Relaxed structures: Pnma SrTa2O6(100) on Pm-3m SrTiO3(110)

1 cell of SrTa2O6(100) on 2 of SrTiO3(110), with [001] along [1-10]; the film is strained by +2.4% and −1.6% in the plane and +0.4% along its normal. The learned potential PET-MAD placed the film on the substrate, for up to three pairs of terminations. DFT then relaxed up to 6 Å on each side of the interface, with the rest of the substrate held and the rest of the film rigid, and the same atoms of each slab alone.

The interface (90 O, 22 Sr, 16 Ta and 14 Ti atoms), relaxed in r2SCAN+rVV10:
142
Lattice="0 5.5182 0 -7.804 0 0 0 0 56" pbc="T T F"
O -5.85 4.438 7.534
O -1.948 4.438 7.534
O -7.802 2.602 8.44
O -3.9 2.602 8.44
Sr -7.802 0.075 8.616
Sr -3.901 0.075 8.616
Ti -5.852 3.034 8.563
Ti -1.95 3.034 8.563
O -5.852 1.203 9.853
O -1.95 1.203 9.853
O -5.854 3.964 10.113
O -1.952 3.964 10.113
Ti -5.851 0.065 11.34
Ti -1.949 0.065 11.34
O -3.902 5.502 11.348
O 0 5.502 11.348
Sr -7.803 2.793 11.386
Sr -3.901 2.793 11.386
O -5.853 1.38 12.733
O -1.951 1.38 12.733
O -5.853 4.139 12.733
O -1.951 4.139 12.733
Sr -3.902 0 14.112
Sr 0 0 14.112
Ti -5.853 2.759 14.112
O -3.902 2.759 14.112
Ti -1.951 2.759 14.112
O 0 2.759 14.112
O -5.853 1.38 15.492
O -1.951 1.38 15.492
O -5.853 4.139 15.492
O -1.951 4.139 15.492
Ti -5.853 0 16.871
O -3.902 0 16.871
Ti -1.951 0 16.871
O 0 0 16.871
Sr -3.902 2.759 16.871
Sr 0 2.759 16.871
O -5.853 1.38 18.251
O -1.951 1.38 18.251
O -5.853 4.139 18.251
O -1.951 4.139 18.251
Sr -3.902 0 19.63
Sr 0 0 19.63
Ti -5.853 2.759 19.63
O -3.902 2.759 19.63
Ti -1.951 2.759 19.63
O 0 2.759 19.63
O -5.829 1.393 21.029
O -1.97 1.39 21.029
O -5.877 4.155 20.981
O -1.921 4.151 20.985
Ti -5.857 0.001 22.38
O -7.799 0.057 22.393
Sr -3.909 2.758 22.379
Sr -0.014 2.759 22.386
O -3.897 5.441 22.365
Ti -1.968 5.517 22.386
O -5.897 4.065 23.703
O -1.89 4.071 23.711
O -5.758 1.304 23.814
O -2.03 1.312 23.815
Sr -3.919 0.017 25.131
Sr -0.016 0.023 25.056
O -7.782 2.6 25.083
Ti -5.867 2.786 25.135
O -3.893 2.863 25.082
Ti -2.03 2.788 25.15
O -6.058 4.223 26.401
O -1.736 4.211 26.409
O -5.805 1.403 26.615
O -1.984 1.395 26.608
Sr -7.802 2.755 27.669
O -3.9 5.231 27.731
O -7.802 0.209 27.969
Ta -5.806 5.513 27.956
Ta -2.006 5.509 27.96
O -6.081 3.858 29.056
O -1.717 3.861 29.063
O -5.536 1.01 29.592
O -2.266 1.016 29.589
Ta -5.793 2.735 30.549
O -7.794 2.257 30.562
Ta -1.887 2.717 30.558
O -3.888 3.045 30.576
Sr -3.898 5.483 31.592
O -6.082 4.167 31.864
O -1.711 4.172 31.867
O -5.608 1.7 32.355
O -2.183 1.7 32.359
Sr -7.8 0.374 32.553
O -3.904 3.662 33.526
O -7.792 2.778 33.692
Ta -5.916 3.119 33.663
Ta -2.078 3.162 33.654
O -6.199 4.934 34.448
O -1.57 4.921 34.454
O -5.476 2.161 35.264
O -2.298 2.173 35.27
O -3.888 0.021 36.032
Ta -5.971 0.4 36.065
Ta -2.006 0.36 36.056
O -7.803 0.899 36.195
Sr -3.897 3.131 37.165
O -6.08 4.459 37.361
O -1.705 4.458 37.364
O -5.612 1.395 37.883
O -2.185 1.396 37.88
Sr -7.799 2.722 38.071
O -3.891 4.956 39.051
O -0.002 0.322 39.217
Ta -5.718 5.455 39.179
Ta -1.878 5.494 39.189
O -6.224 3.692 39.975
O -1.594 3.679 39.971
O -5.496 0.921 40.797
O -2.319 0.931 40.792
Ta -5.784 2.736 41.58
Ta -1.819 2.695 41.59
O -3.906 3.079 41.553
O -7.795 2.198 41.719
Sr -3.897 5.485 42.691
O -6.091 4.156 42.886
O -1.712 4.154 42.885
O -5.6 1.713 43.412
O -2.179 1.702 43.414
Sr -7.797 0.381 43.543
O -3.902 3.62 44.555
O -7.795 2.73 44.711
Ta -5.941 3.15 44.714
Ta -2.073 3.181 44.704
O -1.527 4.93 45.373
O -6.233 4.957 45.365
O -5.51 2.45 46.486
O -2.268 2.427 46.488
O -3.879 0.252 46.581
Ta -5.837 0.54 46.881
Ta -1.845 0.537 46.886
O -7.769 0.905 46.995
Sr -3.879 3.698 48.056
O -5.673 5.238 48.473
O -2.076 5.227 48.464

The strained slab of Pnma SrTa2O6(100) alone (48 O, 8 Sr and 16 Ta atoms), relaxed in r2SCAN+rVV10:
72
Lattice="0 5.5182 0 -7.804 0 0 0 0 35.84" pbc="T T F"
O -6.017 0.637 7.076
O -1.827 0.643 7.084
Sr -0.015 2.162 7.461
O -3.926 4.911 8.505
Ta -5.838 5.316 8.655
Ta -2.045 5.315 8.653
O -0.016 0.082 8.953
O -6.194 3.406 9.062
O -1.623 3.419 9.057
O -5.449 0.883 10.173
O -2.384 0.906 10.165
Ta -5.759 2.699 10.825
Ta -1.823 2.662 10.836
O -3.9 3.123 10.82
O -7.794 2.222 10.974
Sr -3.901 5.468 12.026
O -6.097 4.132 12.125
O -1.707 4.139 12.123
O -5.605 1.692 12.652
O -2.18 1.693 12.656
Sr -7.798 0.367 12.85
O -3.901 3.654 13.823
O -7.79 2.77 13.989
Ta -5.914 3.111 13.96
Ta -2.075 3.154 13.95
O -6.196 4.926 14.745
O -1.567 4.913 14.751
O -5.473 2.154 15.561
O -2.296 2.166 15.566
O -3.886 0.013 16.328
Ta -5.968 0.392 16.362
Ta -2.003 0.352 16.353
O -7.801 0.891 16.492
Sr -3.894 3.124 17.462
O -1.702 4.45 17.661
O -6.078 4.451 17.657
O -5.609 1.387 18.18
O -2.183 1.388 18.177
Sr -7.796 2.715 18.368
O -3.889 4.948 19.348
O -7.803 0.314 19.514
Ta -5.715 5.447 19.476
Ta -1.876 5.486 19.485
O -6.221 3.684 20.272
O -1.592 3.672 20.267
O -5.493 0.914 21.093
O -2.316 0.924 21.089
O -3.903 3.071 21.85
Ta -5.782 2.728 21.877
Ta -1.817 2.687 21.887
O -7.793 2.19 22.016
Sr -3.895 5.477 22.988
O -6.089 4.148 23.183
O -1.71 4.146 23.181
O -5.598 1.705 23.709
O -2.177 1.694 23.711
Sr -7.794 0.373 23.84
O -3.899 3.612 24.852
O -7.793 2.723 25.008
Ta -5.938 3.142 25.011
Ta -2.071 3.173 25
O -6.231 4.949 25.662
O -1.524 4.923 25.67
O -5.508 2.442 26.783
O -2.266 2.419 26.784
O -3.877 0.244 26.878
Ta -5.835 0.533 27.178
Ta -1.842 0.53 27.183
O -7.766 0.898 27.291
Sr -3.876 3.69 28.353
O -5.67 5.231 28.769
O -2.073 5.219 28.761
